Relaxed structures: Si2Bi2O

Hydrostatic pressure was applied to Si2Bi2O. The atoms and the lattice relaxed at each pressure.

Si2Bi2O (I4/mmm), at 1 GPa, relaxed in PBE (Quantum ESPRESSO):
{"group": "I4/mmm", "cell": {"a": 5.327, "c": 10.544}, "sites": [["Bi", "4d", 0, 0.5, 0.25], ["O", "2b", 0, 0, 0.5], ["Si", "4e", 0, 0, 0.3443]]}

Si2Bi2O (I4/mmm), at 2 GPa, relaxed in PBE (Quantum ESPRESSO):
{"group": "I4/mmm", "cell": {"a": 5.295, "c": 10.422}, "sites": [["Bi", "4d", 0, 0.5, 0.25], ["O", "2b", 0, 0, 0.5], ["Si", "4e", 0, 0, 0.343]]}

Si2Bi2O (I4/mmm), at 3 GPa, relaxed in PBE (Quantum ESPRESSO):
{"group": "I4/mmm", "cell": {"a": 5.265, "c": 10.309}, "sites": [["Bi", "4d", 0, 0.5, 0.25], ["O", "2b", 0, 0, 0.5], ["Si", "4e", 0, 0, 0.3417]]}
